Relaxed point defects in InScO6Sr4Se2Cu2 (P21/m)

Each is one defect in a periodic cell, named by the atoms that it adds and removes. Nearby atoms may have rearranged, and its site needn't be the most stable one. Unless it was free, the lattice is the bulk crystal's, which may come from another functional.

Sr in place of one Se atom (Cu16In8O48Sc8Se15Sr33, charge -3, atomic moments summing to 0.5 μB), loosely relaxed in r2SCAN:
128
Lattice="-11.6433 0 -0.0062 -5.8217 11.5784 -0.0031 0.0192 0 -15.7308" pbc="T T T"
Cu -9.648 5.131 -15.724
Cu -9.555 2.668 -15.634
Cu -5.181 2.648 -15.526
Cu -5.197 5.059 -15.529
Cu -7.435 6.106 -15.442
Se -2.909 4.305 -14.525
Se -11.599 1.399 -14.306
Se -11.595 7.269 -14.321
Se -5.719 7.348 -14.254
Se -14.477 10.079 -14.336
Se -8.745 10.221 -14.253
Se -6.116 1.714 -13.345
Sr -8.283 4.041 -13.319
Sr -11.689 4.336 -12.959
Sr -14.481 7.249 -12.874
Sr -8.739 7.389 -12.866
Sr -8.899 1.003 -12.815
Sr -2.949 1.466 -12.778
Sr -5.84 10.108 -12.817
Sr -11.662 10.2 -12.79
Sr -5.323 4.447 -12.722
O -10.024 5.709 -11.553
O -9.907 2.903 -11.521
O -7.218 5.54 -11.459
O -13.018 5.735 -11.38
O -13.027 2.937 -11.314
O -10.175 8.724 -11.301
O -4.395 8.659 -11.293
O -10.137 11.555 -11.267
O -4.166 5.832 -11.182
O -13.13 8.639 -11.198
O -7.32 8.646 -11.181
O -16.061 11.453 -11.189
O -1.448 0.008 -11.111
In -11.567 7.182 -11.071
In -11.567 1.509 -10.959
In -5.841 7.16 -11.003
O -4.226 2.97 -10.945
Sc -8.735 10.156 -10.936
O -13.204 11.483 -10.94
Sc -2.756 4.364 -10.8
Sc -14.584 10.005 -10.827
In -5.883 1.497 -10.748
Sc -8.729 4.366 -10.527
O -7.336 2.978 -10.077
Sr -5.811 9.982 -9.271
Sr -8.838 1.195 -9.17
Sr -2.981 1.291 -9.203
Sr -5.552 4.462 -9.163
Sr -14.501 7.231 -9.198
Sr -11.525 10.14 -9.219
Sr -11.678 4.462 -9.081
Sr -8.9 7.381 -9.138
O -11.53 7.156 -8.964
O -8.858 10.11 -8.957
O -11.328 1.711 -8.902
O -2.761 4.599 -8.857
O -5.794 7.079 -8.907
O -14.834 9.988 -8.874
O -5.382 1.023 -8.762
O -9.225 4.901 -8.759
O -6.132 9.904 -6.966
O -8.528 1.487 -6.863
O -2.595 1.517 -6.862
O -5.998 4.095 -6.932
O -11.822 9.885 -6.887
O -11.898 4.299 -6.808
O -14.241 7.399 -6.849
O -8.757 7.556 -6.815
Sr -11.669 7.3 -6.557
Sr -5.903 1.52 -6.526
Sr -11.687 1.607 -6.542
Sr -8.597 4.214 -6.538
Sr -5.987 7.287 -6.531
Sr -14.406 10.026 -6.507
Sr -8.691 10.104 -6.534
Sr -2.799 4.316 -6.448
Sc -8.739 1.406 -4.881
Sc -2.873 1.433 -4.897
O -4.419 5.935 -4.933
Sc -14.531 7.236 -4.895
Sc -8.769 7.269 -4.858
In -5.838 10.116 -4.907
O -10.259 0.057 -4.785
In -5.804 4.355 -4.826
O -7.407 5.775 -4.813
In -11.636 10.115 -4.794
O -4.382 0.067 -4.69
O -10.129 2.917 -4.66
O -4.241 2.911 -4.677
In -11.655 4.364 -4.733
O -7.298 2.816 -4.559
O -15.93 8.731 -4.583
O -10.236 5.879 -4.532
O -10.13 8.72 -4.464
O -13.167 11.526 -4.544
O -7.335 11.527 -4.516
O -1.427 2.823 -4.434
O -13.217 5.747 -4.435
O -13.078 8.613 -4.433
O -7.265 8.622 -4.444
Sr -11.683 1.381 -2.997
Sr -5.824 1.485 -3.026
Sr -8.732 4.323 -3.032
Sr -5.794 7.295 -2.996
Sr -2.869 4.265 -2.867
Sr -11.655 7.231 -2.91
Sr -14.519 10.048 -2.943
Sr -8.729 10.126 -2.935
Se -5.798 4.456 -2.111
Se -8.914 1.271 -1.803
Se -2.827 1.348 -1.545
Se -11.609 4.333 -1.459
Se -14.589 7.213 -1.52
Se -8.73 7.25 -1.523
Se -11.62 10.051 -1.534
Se -5.807 10.074 -1.44
Cu -4.875 0.398 -0.411
Cu -7.136 1.3 -0.198
Cu -1.386 2.744 -0.105
Cu -7.328 3.759 -0.12
Cu -13.045 5.87 -0.097
Cu -13.063 8.598 -0.111
Cu -15.907 8.687 -0.038
Cu -10.141 8.757 -0.02
Cu -7.422 8.751 -0.019
Cu -15.916 11.57 -0.027
Cu -7.268 11.567 -0.015

Sr in place of one Se atom (Cu16In8O48Sc8Se15Sr33, charge -5, atomic moments summing to 0.5 μB), loosely relaxed in r2SCAN:
128
Lattice="-11.6433 0 -0.0062 -5.8217 11.5784 -0.0031 0.0192 0 -15.7308" pbc="T T T"
Cu -9.469 2.465 -15.576
Cu -9.8 4.863 -15.631
Cu -7.85 6.201 -15.566
Cu -5.361 2.755 -15.449
Cu -5.6 5.159 -15.432
Se -2.75 4.274 -14.385
Se -11.668 1.31 -14.278
Se -11.618 7.324 -14.285
Se -5.781 7.328 -14.319
Se -14.485 10.096 -14.325
Se -8.77 10.185 -14.227
Sr -8.099 4.047 -13.458
Se -6.064 1.64 -13.318
Sr -8.892 1.057 -12.854
Sr -11.606 4.306 -12.93
Sr -14.47 7.229 -12.905
Sr -8.759 7.348 -12.894
Sr -5.826 10.082 -12.865
Sr -2.911 1.442 -12.802
Sr -11.653 10.198 -12.821
Sr -5.219 4.369 -12.704
O -9.889 2.889 -11.467
O -7.163 5.49 -11.476
O -10.002 5.744 -11.461
O -12.977 5.726 -11.346
O -10.182 8.733 -11.317
O -4.395 8.652 -11.334
O -10.106 11.545 -11.266
O -13.004 2.914 -11.225
O -4.122 5.84 -11.183
O -13.147 8.632 -11.196
O -7.322 8.6 -11.2
O -16.045 11.446 -11.22
In -11.568 7.201 -11.07
O -7.244 11.54 -11.097
In -5.823 7.132 -11.047
Sc -8.724 10.129 -10.95
In -11.554 1.474 -10.949
O -4.186 2.956 -10.897
O -13.18 11.469 -10.91
Sc -2.713 4.361 -10.791
Sc -14.585 10.013 -10.848
In -5.862 1.489 -10.728
Sc -8.692 4.339 -10.562
O -7.297 2.963 -10.022
Sr -5.808 9.937 -9.302
Sr -8.829 1.198 -9.179
Sr -2.958 1.273 -9.219
Sr -5.521 4.47 -9.175
Sr -14.51 7.241 -9.203
Sr -8.916 7.355 -9.17
Sr -11.509 10.137 -9.23
Sr -11.643 4.475 -9.097
O -11.515 7.188 -8.95
O -8.857 10.077 -8.969
O -11.32 1.679 -8.884
O -5.753 7.082 -8.937
O -14.863 9.976 -8.893
O -2.757 4.644 -8.85
O -9.187 4.866 -8.774
O -5.345 0.997 -8.745
O -6.146 9.851 -6.992
O -8.452 1.504 -6.874
O -2.611 1.557 -6.851
O -5.924 4.131 -6.918
O -11.842 9.898 -6.891
O -11.924 4.346 -6.81
O -14.228 7.41 -6.834
O -8.733 7.535 -6.833
Sr -5.884 1.544 -6.514
Sr -11.705 1.654 -6.527
Sr -8.551 4.192 -6.542
Sr -11.66 7.32 -6.537
Sr -6.022 7.269 -6.542
Sr -14.41 10.052 -6.507
Sr -8.681 10.079 -6.535
Sr -2.82 4.345 -6.433
O -10.323 0.135 -4.964
Sc -8.741 1.413 -4.883
Sc -2.879 1.455 -4.885
O -4.473 6.024 -4.928
Sc -14.53 7.258 -4.885
Sc -8.762 7.283 -4.856
In -5.822 10.125 -4.941
In -5.798 4.379 -4.793
O -7.45 5.746 -4.839
In -11.637 10.133 -4.797
O -4.423 0.131 -4.677
O -10.093 2.978 -4.73
In -11.659 4.387 -4.732
O -7.263 2.804 -4.577
O -4.199 2.97 -4.645
O -10.076 8.798 -4.552
O -13.211 11.488 -4.564
O -10.29 5.953 -4.529
O -7.213 8.606 -4.501
O -15.866 8.809 -4.539
O -7.355 11.517 -4.535
O -13.044 2.813 -4.426
O -13.268 5.726 -4.411
O -13.026 8.582 -4.405
Sr -11.704 1.368 -2.974
Sr -5.868 1.5 -2.969
Sr -8.747 4.355 -3.012
Sr -5.766 7.332 -2.969
Sr -11.655 7.228 -2.855
Sr -14.453 10.01 -2.873
Sr -8.731 10.172 -2.939
Sr -2.854 4.249 -2.8
Se -5.774 4.484 -2.115
Se -8.922 1.247 -1.96
Se -8.707 7.405 -1.729
Se -2.846 1.347 -1.516
Se -11.62 4.304 -1.489
Se -11.582 10.042 -1.53
Se -14.559 7.183 -1.449
Se -5.785 10.099 -1.44
Cu -5.002 0.496 -0.384
Cu -7.486 3.808 -0.318
Cu -10.043 0.008 -0.086
Cu -1.378 2.742 -0.093
Cu -13.073 8.644 -0.071
Cu -7.273 1.354 -0.046
Cu -12.989 5.796 -0.021
Cu -15.909 8.684 -0.022
Cu -10.098 8.675 -0.018
Cu -7.427 8.759 -0.02
Cu -7.33 11.492 -0.01

Sr in place of one Cu atom (Cu15In8O48Sc8Se16Sr33, charge +1), loosely relaxed in r2SCAN:
128
Lattice="-11.6433 0 -0.0062 -5.8217 11.5784 -0.0031 0.0192 0 -15.7308" pbc="T T T"
Sr -10.193 0.006 -15.698
Cu -1.702 0.088 -15.673
Cu -4.361 2.969 -15.725
Cu -7.108 3.051 -15.652
Cu -4.339 5.793 -15.73
Cu -7.391 8.539 -15.667
Cu -10.173 8.619 -15.727
Cu -10.175 11.575 -15.733
Se -5.775 1.471 -14.256
Se -5.833 7.225 -14.251
Se -14.304 9.935 -14.255
Se -8.733 10.104 -14.268
Se -11.85 1.643 -14.223
Se -8.681 4.361 -14.235
Se -2.922 4.393 -14.242
Se -11.596 7.183 -14.244
Sr -2.929 1.465 -12.753
Sr -11.645 4.374 -12.765
Sr -5.803 4.363 -12.76
Sr -14.52 7.209 -12.764
Sr -8.715 7.225 -12.763
Sr -11.595 10.115 -12.77
Sr -8.654 1.495 -12.741
Sr -5.87 10.086 -12.74
O -15.972 11.558 -11.46
O -10.152 2.919 -11.332
O -4.338 2.924 -11.285
O -10.149 5.765 -11.284
O -4.334 5.775 -11.282
O -15.976 8.709 -11.342
O -10.148 8.703 -11.298
O -10.153 11.555 -11.283
O -7.28 2.92 -11.177
O -13.107 5.77 -11.158
O -7.296 8.699 -11.189
O -13.106 11.566 -11.21
O -7.293 11.551 -11.195
O -1.472 2.916 -11.099
O -7.285 5.771 -11.114
O -13.105 8.705 -11.121
In -11.618 1.439 -10.977
In -5.803 1.446 -10.913
Sc -8.736 4.335 -10.862
Sc -2.915 4.346 -10.853
In -11.621 7.237 -10.905
In -5.801 7.246 -10.9
Sc -14.563 10.142 -10.928
Sc -8.733 10.13 -10.867
Sr -8.833 1.418 -9.175
Sr -2.987 1.444 -9.201
Sr -11.546 4.338 -9.225
Sr -5.731 4.317 -9.218
Sr -14.645 7.241 -9.21
Sr -8.819 7.252 -9.203
Sr -11.56 10.135 -9.216
Sr -5.722 10.163 -9.182
O -14.783 10.227 -8.963
O -11.362 1.35 -8.899
O -8.95 4.271 -8.906
O -3.135 4.37 -8.897
O -8.909 10.118 -8.903
O -5.579 1.454 -8.839
O -11.363 7.232 -8.837
O -5.542 7.346 -8.837
O -11.889 4.279 -6.907
O -6.09 4.392 -6.909
O -11.943 10.16 -6.9
O -8.59 1.345 -6.788
O -2.653 1.431 -6.833
O -8.496 7.197 -6.844
O -14.326 7.277 -6.841
O -5.997 10.257 -6.847
Sr -11.696 1.418 -6.568
Sr -14.489 10.156 -6.579
Sr -5.936 1.412 -6.517
Sr -2.794 4.33 -6.536
Sr -8.633 4.362 -6.54
Sr -5.893 7.212 -6.524
Sr -11.728 7.253 -6.526
Sr -8.583 10.156 -6.526
Sc -2.889 1.446 -4.876
Sc -14.533 7.241 -4.882
Sc -8.713 7.236 -4.888
Sc -8.727 1.436 -4.816
In -11.645 4.334 -4.838
In -5.822 4.343 -4.844
In -11.654 10.132 -4.832
In -5.816 10.142 -4.761
O -4.342 0.02 -4.608
O -4.337 2.877 -4.603
O -10.16 5.804 -4.609
O -4.337 5.812 -4.602
O -15.975 8.664 -4.566
O -10.166 8.661 -4.61
O -10.167 2.871 -4.534
O -7.291 2.873 -4.488
O -13.114 5.809 -4.462
O -7.299 8.662 -4.493
O -10.161 0.021 -4.416
O -7.291 0.022 -4.389
O -1.486 0.025 -4.395
O -1.484 2.878 -4.428
O -7.294 5.814 -4.438
O -13.106 8.652 -4.431
Sr -11.682 1.49 -2.993
Sr -5.785 1.47 -2.982
Sr -8.723 4.37 -2.99
Sr -2.922 4.354 -2.98
Sr -11.626 7.218 -2.983
Sr -5.822 7.21 -2.983
Sr -14.516 10.086 -2.993
Sr -8.767 10.114 -2.979
Se -2.967 1.477 -1.489
Se -8.541 1.638 -1.5
Se -11.66 4.35 -1.486
Se -5.783 4.393 -1.493
Se -14.53 7.217 -1.506
Se -8.772 7.19 -1.492
Se -5.996 9.942 -1.51
Se -11.596 10.112 -1.487
Cu -1.621 3.03 -0.086
Cu -10.093 3.162 -0.085
Cu -12.926 8.522 -0.101
Cu -7.067 0.003 -0.008
Cu -13.105 5.788 -0.009
Cu -10.184 5.794 -0.006
Cu -7.281 5.786 -0.005
Cu -4.343 8.43 -0.001

Sr in place of one Sc atom (Cu16In8O48Sc7Se16Sr33, charge -1), relaxed in r2SCAN:
128
Lattice="-11.6433 0 -0.0062 -5.8217 11.5784 -0.0031 0.0192 0 -15.7308" pbc="T T T"
Se -11.645 1.433 -14.34
Se -5.781 1.433 -14.329
Se -8.696 4.329 -14.338
Se -2.882 4.315 -14.298
Se -11.638 7.242 -14.35
Se -5.794 7.24 -14.336
Se -14.531 10.132 -14.315
Se -8.691 10.108 -14.297
Sr -8.696 1.434 -12.799
Sr -2.863 1.471 -12.787
Sr -11.627 4.321 -12.809
Sr -5.807 4.306 -12.77
Sr -14.55 7.188 -12.849
Sr -8.69 7.234 -12.795
Sr -11.614 10.128 -12.836
Sr -5.8 10.129 -12.814
O -10.264 2.777 -11.47
O -10.263 5.891 -11.518
O -7.17 5.862 -11.369
O -13.133 8.673 -11.369
O -10.106 11.563 -11.44
O -4.303 5.744 -11.349
O -13.127 5.76 -11.259
O -15.961 8.678 -11.34
O -15.952 11.489 -11.331
O -7.282 11.568 -11.284
O -7.172 2.763 -11.246
O -4.284 2.902 -11.156
O -10.167 8.759 -11.205
O -13.068 11.469 -11.182
O -7.251 8.757 -11.125
O -1.477 2.893 -10.987
In -11.668 7.271 -11.009
Sc -14.535 10.076 -10.959
In -11.631 1.403 -10.887
In -5.744 1.378 -10.905
Sc -2.882 4.357 -10.853
In -5.768 7.255 -10.935
Sc -8.715 10.149 -10.903
Sr -8.749 4.33 -10.748
Sr -8.786 1.129 -9.201
Sr -2.987 1.363 -9.2
Sr -5.585 4.509 -9.219
Sr -14.571 7.218 -9.178
Sr -5.723 10.146 -9.215
Sr -11.557 10.154 -9.199
Sr -11.671 4.586 -9.136
Sr -8.946 7.26 -9.135
O -3.059 4.596 -8.877
O -11.636 7.226 -8.886
O -14.652 10.129 -8.949
O -8.879 10.318 -8.928
O -11.331 1.105 -8.825
O -5.543 1.129 -8.829
O -5.522 7.088 -8.843
O -9.279 4.897 -8.569
O -12.024 4.095 -6.862
O -5.993 4.097 -6.915
O -6.006 9.929 -6.861
O -8.501 1.49 -6.828
O -2.729 1.592 -6.797
O -14.362 7.421 -6.783
O -8.562 7.597 -6.79
O -11.854 9.935 -6.844
Sr -11.724 1.539 -6.531
Sr -5.872 1.51 -6.532
Sr -8.65 4.273 -6.457
Sr -2.858 4.266 -6.505
Sr -11.737 7.37 -6.503
Sr -5.9 7.373 -6.517
Sr -14.446 10.038 -6.521
Sr -8.614 10.129 -6.531
Sc -8.708 1.436 -4.853
Sc -2.895 1.465 -4.82
In -11.668 4.343 -4.813
In -5.828 4.337 -4.829
Sc -14.548 7.246 -4.822
Sc -8.731 7.288 -4.847
In -11.641 10.136 -4.764
In -5.818 10.134 -4.777
O -10.172 5.817 -4.663
O -10.156 0.021 -4.574
O -4.336 0.029 -4.587
O -10.158 2.88 -4.563
O -7.307 5.819 -4.551
O -4.355 5.811 -4.609
O -1.467 0.03 -4.49
O -4.339 2.885 -4.496
O -13.126 5.818 -4.455
O -15.984 8.666 -4.481
O -7.29 0.022 -4.438
O -7.299 2.873 -4.385
O -13.122 8.665 -4.377
O -10.174 8.671 -4.425
O -1.482 2.873 -4.334
O -7.294 8.673 -4.348
Sr -11.632 1.45 -2.937
Sr -5.818 1.454 -2.926
Sr -8.738 4.348 -2.948
Sr -2.92 4.346 -2.92
Sr -11.648 7.236 -2.916
Sr -5.825 7.229 -2.933
Sr -14.553 10.134 -2.918
Sr -8.731 10.141 -2.917
Se -8.742 1.446 -1.486
Se -2.913 1.444 -1.486
Se -11.631 4.348 -1.489
Se -5.815 4.342 -1.49
Se -14.57 7.223 -1.479
Se -8.739 7.229 -1.492
Se -11.628 10.142 -1.464
Se -5.81 10.134 -1.479
Cu -7.281 0.002 -0.011
Cu -13.088 2.9 -0.024
Cu -10.189 2.895 -0.006
Cu -7.268 2.873 -0.013
Cu -4.363 2.897 -0.005
Cu -13.113 5.776 -0.014
Cu -10.176 5.794 -0.005
Cu -7.281 5.79 -0.006
Cu -4.378 5.752 -0.007
Cu -16.003 8.684 -0.015
Cu -13.112 8.679 -0.009
Cu -10.171 8.685 -0.005
Cu -7.281 8.679 -0.012
Cu -15.997 11.576 -0.01
Cu -10.124 11.575 -0.008
Cu -7.281 11.575 -0.006

Sr in place of one In atom (Cu16In7O48Sc8Se16Sr33, charge -1), relaxed in r2SCAN:
128
Lattice="-11.6433 0 -0.0062 -5.8217 11.5784 -0.0031 0.0192 0 -15.7308" pbc="T T T"
Cu -13.074 2.904 -15.735
Cu -10.207 8.67 -15.733
Se -11.634 1.434 -14.341
Se -5.819 1.424 -14.304
Se -8.704 4.35 -14.33
Se -2.904 4.352 -14.326
Se -11.644 7.203 -14.301
Se -5.812 7.242 -14.309
Se -14.523 10.113 -14.328
Se -8.733 10.112 -14.324
Sr -8.74 1.426 -12.784
Sr -2.892 1.426 -12.784
Sr -11.643 4.33 -12.782
Sr -5.797 4.313 -12.834
Sr -14.537 7.221 -12.811
Sr -8.725 7.23 -12.822
Sr -11.651 10.132 -12.806
Sr -5.818 10.129 -12.791
O -10.063 3.015 -11.465
O -1.566 3.002 -11.408
O -10.179 8.7 -11.418
O -15.891 11.434 -11.411
O -7.279 2.911 -11.26
O -4.36 2.9 -11.336
O -7.26 5.748 -11.319
O -4.336 5.742 -11.312
O -4.336 8.649 -11.334
O -13.112 8.688 -11.309
O -7.394 11.429 -11.337
O -10.136 5.809 -11.216
O -10.203 11.539 -11.197
O -7.324 8.631 -11.139
O -13.098 11.525 -11.066
O -13.133 5.799 -11.044
In -5.808 7.188 -10.984
In -5.834 1.447 -10.936
Sc -2.926 4.325 -10.871
Sc -8.699 4.358 -10.942
In -11.634 7.25 -10.932
Sc -14.55 10.091 -10.874
Sc -8.763 10.093 -10.888
Sr -11.637 1.432 -10.791
Sr -3.176 1.534 -9.168
Sr -11.45 4.335 -9.154
Sr -5.779 4.276 -9.2
Sr -14.64 7.264 -9.215
Sr -8.815 7.295 -9.204
Sr -5.731 9.832 -9.2
Sr -11.557 10.05 -9.215
Sr -8.715 1.634 -9.125
O -3.143 4.126 -8.891
O -8.751 4.287 -8.935
O -5.616 7.311 -8.87
O -11.397 7.493 -8.853
O -14.768 9.857 -8.898
O -8.93 9.97 -8.9
O -5.662 1.683 -8.833
O -11.112 1.962 -8.591
O -11.87 4.709 -6.862
O -11.846 10.344 -6.868
O -6.053 10.305 -6.895
O -8.43 1.243 -6.773
O -2.774 1.254 -6.808
O -6.032 4.546 -6.849
O -14.395 7.044 -6.81
O -8.539 7.07 -6.801
Sr -11.691 1.35 -6.464
Sr -5.875 1.356 -6.489
Sr -8.609 4.442 -6.52
Sr -2.793 4.431 -6.535
Sr -5.881 7.106 -6.509
Sr -11.72 7.204 -6.52
Sr -14.437 10.211 -6.543
Sr -8.641 10.203 -6.536
Sc -8.695 1.439 -4.824
Sc -2.895 1.438 -4.834
In -5.812 4.34 -4.77
In -11.635 4.371 -4.808
Sc -14.541 7.225 -4.839
Sc -8.714 7.236 -4.831
In -11.641 10.143 -4.782
In -5.823 10.126 -4.81
O -10.155 2.881 -4.629
O -4.33 2.872 -4.573
O -15.985 8.66 -4.602
O -10.161 8.668 -4.595
O -10.157 0.018 -4.522
O -4.334 0.022 -4.476
O -7.282 2.874 -4.454
O -1.458 2.877 -4.522
O -10.146 5.816 -4.467
O -4.338 5.81 -4.478
O -13.116 8.664 -4.513
O -7.291 8.661 -4.47
O -1.471 0.02 -4.369
O -7.293 5.812 -4.379
O -7.287 0.021 -4.331
O -13.122 5.819 -4.348
Sr -11.634 1.454 -2.933
Sr -5.807 1.451 -2.908
Sr -8.73 4.348 -2.924
Sr -2.904 4.343 -2.926
Sr -11.637 7.243 -2.93
Sr -5.816 7.242 -2.925
Sr -14.559 10.125 -2.937
Sr -8.727 10.132 -2.925
Se -8.736 1.456 -1.489
Se -2.915 1.461 -1.48
Se -11.635 4.338 -1.49
Se -5.811 4.341 -1.468
Se -14.559 7.25 -1.485
Se -8.739 7.25 -1.473
Se -11.633 10.123 -1.479
Se -5.81 10.129 -1.483
Cu -10.173 0.003 -0.006
Cu -7.298 0.001 -0.013
Cu -4.353 0.012 -0.008
Cu -10.189 2.892 -0.005
Cu -7.284 2.886 -0.009
Cu -4.368 2.878 -0.008
Cu -13.102 5.782 -0.019
Cu -10.19 5.79 -0.013
Cu -7.277 5.791 -0.012
Cu -4.357 5.8 -0.008
Cu -13.086 8.684 -0.011
Cu -7.266 8.693 -0.013
Cu -4.375 8.679 -0.012
Cu -7.295 11.565 -0.007

Cu in place of one O atom (Cu17In8O47Sc8Se16Sr32, charge +1), relaxed in r2SCAN:
128
Lattice="-11.6433 0 -0.0062 -5.8217 11.5784 -0.0031 0.0192 0 -15.7308" pbc="T T T"
Cu -4.321 0.05 -15.731
Cu -4.373 2.832 -15.727
Cu -7.262 2.898 -15.725
Cu -10.123 5.825 -15.732
Cu -10.216 8.661 -15.731
Cu -13.135 11.562 -15.736
Se -11.643 1.425 -14.394
Se -5.853 1.415 -14.272
Se -8.746 4.316 -14.284
Se -2.907 4.329 -14.294
Se -11.654 7.197 -14.296
Se -5.828 7.237 -14.28
Se -14.538 10.123 -14.265
Se -8.743 10.099 -14.309
Sr -5.834 4.321 -12.856
Sr -2.852 1.434 -12.82
Sr -14.53 7.21 -12.837
Sr -8.73 7.234 -12.826
Sr -11.63 10.109 -12.836
Sr -5.817 10.183 -12.786
Sr -8.901 1.403 -12.729
Sr -11.679 4.201 -12.741
O -10.181 5.73 -11.368
O -4.331 5.731 -11.369
O -15.969 8.661 -11.361
O -7.317 11.538 -11.421
O -7.386 2.882 -11.299
O -4.389 2.913 -11.32
O -13.091 8.687 -11.276
O -10.131 8.703 -11.308
O -10.206 11.559 -11.289
O -1.512 2.862 -11.179
O -7.31 5.741 -11.237
In -5.871 1.452 -11.077
O -13.113 5.744 -11.121
O -7.282 8.68 -11.084
O -16.024 11.515 -11.111
O -13.158 11.538 -11.145
O -10.252 2.844 -11.012
In -11.616 7.234 -10.999
In -5.8 7.175 -11.026
Sc -8.771 4.326 -10.925
Sc -2.928 4.308 -10.899
Sc -14.556 10.079 -10.888
Sc -8.714 10.168 -10.888
In -11.781 1.327 -10.414
Sr -8.55 1.512 -9.253
Sr -3.336 1.572 -9.258
Sr -5.589 9.735 -9.269
Sr -11.573 10.117 -9.274
Sr -5.805 4.39 -9.225
Sr -11.528 4.529 -9.235
Sr -14.581 7.178 -9.22
Sr -8.781 7.183 -9.245
O -5.871 1.591 -8.911
O -3.169 4.244 -8.921
O -8.813 4.445 -8.941
O -11.386 7.171 -8.89
O -5.568 7.198 -8.893
O -14.656 9.843 -8.907
O -8.976 10.279 -8.927
Cu -1.022 0.427 -8.149
O -6.194 10.418 -7.011
O -2.544 1.286 -6.904
O -6.084 4.501 -6.873
O -14.223 6.962 -6.85
O -11.813 10.323 -6.91
O -8.662 1.494 -6.783
O -11.668 4.321 -6.823
O -8.56 7.225 -6.816
Sr -8.742 10.139 -6.556
Sr -5.949 1.425 -6.503
Sr -8.648 4.435 -6.521
Sr -2.715 4.384 -6.547
Sr -5.909 7.088 -6.52
Sr -11.641 7.168 -6.519
Sr -14.396 10.226 -6.532
Sr -11.438 1.731 -6.241
Sc -2.821 1.438 -4.913
Sc -14.512 7.24 -4.916
O -15.955 8.728 -4.867
In -5.83 10.198 -4.928
Sc -8.674 1.489 -4.762
In -5.781 4.362 -4.804
Sc -8.686 7.277 -4.83
In -11.616 10.162 -4.818
O -4.261 2.904 -4.701
In -11.604 4.41 -4.669
O -4.302 0.059 -4.583
O -10.138 8.706 -4.578
O -10.157 0.07 -4.547
O -13.053 2.881 -4.481
O -10.133 5.873 -4.518
O -4.328 5.856 -4.507
O -13.105 8.692 -4.53
O -7.249 8.703 -4.49
O -7.269 0.049 -4.441
O -10.103 2.931 -4.445
O -7.224 2.882 -4.439
O -13.099 5.842 -4.374
O -7.269 5.84 -4.41
O -1.433 0.062 -4.341
Sr -14.548 10.145 -2.973
Sr -5.75 1.468 -2.933
Sr -8.67 4.392 -2.892
Sr -2.902 4.365 -2.938
Sr -11.626 7.303 -2.92
Sr -5.796 7.279 -2.95
Sr -8.694 10.165 -2.934
Sr -11.634 1.445 -2.825
Se -8.697 1.472 -1.498
Se -2.9 1.478 -1.463
Se -11.61 4.39 -1.488
Se -14.542 7.287 -1.477
Se -8.708 7.276 -1.461
Se -5.766 10.132 -1.473
Se -11.625 10.168 -1.474
Se -5.779 4.357 -1.434
Cu -10.185 2.893 -0.007
Cu -13.091 2.974 -0.015
Cu -13.125 5.754 -0.014
Cu -7.286 5.788 -0.005
Cu -4.324 5.854 -0.005
Cu -13.063 8.714 -0.01
Cu -7.229 8.73 -0.009
Cu -4.367 8.683 -0.003
Cu -7.332 11.498 -0.011
Cu -15.92 11.576 -0.011
